Relaxed structures: Ba on InAlAs2(001)

The contact is strained to fit the semiconductor's face, in one or more orientations, and the learned potential PET-MAD chose the terminations. DFT then relaxed each cell, with the semiconductor's middle held.

A periodic cell with two interfaces (Al24As54Ba29In24), relaxed in r2SCAN:
131
Lattice="8.3112 0 0 0 12.4669 0 -2.4395 5.9234 40.9453" pbc="T T T"
As 2.078 0 0
As 6.233 0 0
As 2.078 4.156 0
As 6.233 4.156 0
As 2.078 8.311 0
As 6.233 8.311 0
In 2.078 2.078 1.603
In 6.233 2.078 1.603
In 2.078 6.233 1.603
In 6.233 6.233 1.603
In 2.078 10.389 1.603
In 6.233 10.389 1.603
As 0 2.078 3.206
As 4.156 2.078 3.206
As 0 6.233 3.206
As 4.156 6.233 3.206
As 0 10.389 3.206
As 4.156 10.389 3.206
Al 0 4.156 4.554
Al 4.156 4.156 4.554
Al 0 8.311 4.554
Al 4.156 8.311 4.554
Al 0 12.467 4.554
Al 4.156 12.467 4.554
As 2.078 4.15 5.906
As 6.233 4.152 5.907
As 2.077 8.31 5.905
As 6.233 8.309 5.905
As 2.077 12.463 5.905
As 6.233 12.463 5.91
In 2.072 2.07 7.502
In 6.231 2.075 7.505
In 2.075 6.231 7.497
In 6.231 6.231 7.501
In 2.074 10.388 7.502
In 6.232 10.383 7.504
As -0.002 2.074 9.106
As 4.149 2.071 9.102
As -0.001 6.231 9.095
As 4.15 6.229 9.097
As -0.001 10.377 9.106
As 4.151 10.378 9.101
Al 0 4.161 10.436
Al 4.139 4.155 10.43
Al 0.006 8.296 10.445
Al 4.143 8.3 10.44
Al -0.011 12.457 10.43
Al 4.157 12.456 10.428
As 6.233 4.139 11.884
As 2.06 4.16 11.915
As 2.074 8.293 11.928
As 6.233 8.317 11.897
As 2.074 12.457 11.902
As 6.228 12.457 11.916
Ba 0.008 2.071 13.318
Ba 4.129 2.079 13.298
Ba 4.209 6.208 13.341
Ba 0.02 10.379 13.322
Ba 4.144 10.382 13.33
Ba -0.087 6.234 13.425
As 6.021 6.192 16.143
Ba 6.075 12.46 17.298
Ba 3.63 7.991 17.415
Ba 1.94 12.37 17.364
Ba 4.269 3.894 17.479
Ba -0.015 4.364 17.506
Ba -0.67 8.541 17.539
Ba -1.034 14.44 20.915
Ba 5.991 6.178 20.952
Ba 4.768 10.48 20.962
Ba 1.909 6.217 21.164
Ba 3.133 14.563 21.159
Ba 0.647 10.479 21.259
Ba -0.062 4.109 24.741
Ba -0.658 8.103 24.687
Ba 3.36 8.506 24.904
Ba 1.9 12.6 25.087
Ba 5.836 12.618 25.462
Ba 4.198 4.297 25.571
As -0.168 10.713 26.271
As 1.608 6.368 26.406
As 5.524 7.02 26.59
As -1.509 15.049 27.147
As 3.534 12.078 27.942
Ba -0.77 5.398 28.399
In 3.684 5.973 28.5
Ba 1.574 9.197 28.47
Ba 5.896 9.631 28.46
Ba 0.609 13.34 28.87
Ba 4.61 14.755 29.714
In 3.669 11.091 30.736
In 3.787 7.998 30.801
In -0.417 7.674 30.915
In -0.423 10.937 30.963
In -0.274 4.764 31.746
As 2.097 16.218 32.122
As 1.667 12.113 32.221
As 5.781 12.13 32.174
As 5.654 16.323 32.283
As 1.741 7.974 32.474
As 5.796 7.978 32.513
Al 1.735 14.263 33.613
Al 5.888 14.26 33.646
Al 1.872 5.813 33.652
Al 1.704 10.09 33.728
Al 5.798 10.119 33.718
Al 5.834 5.861 33.755
As -0.296 5.894 34.994
As -0.403 10.093 35.041
As -0.339 14.218 35.001
As 3.802 14.218 35.02
As 3.817 5.903 35.119
As 3.76 10.098 35.087
In -0.362 8.001 36.647
In 3.794 8.001 36.647
In -0.362 12.157 36.647
In 3.794 12.157 36.647
In -0.362 16.312 36.647
In 3.794 16.312 36.647
As 1.716 8.001 38.25
As 5.872 8.001 38.25
As 1.716 12.157 38.25
As 5.872 12.157 38.25
As 1.716 16.312 38.25
As 5.872 16.312 38.25
Al 1.716 5.923 39.598
Al 5.872 5.923 39.598
Al 1.716 10.079 39.598
Al 5.872 10.079 39.598
Al 1.716 14.235 39.598
Al 5.872 14.235 39.598
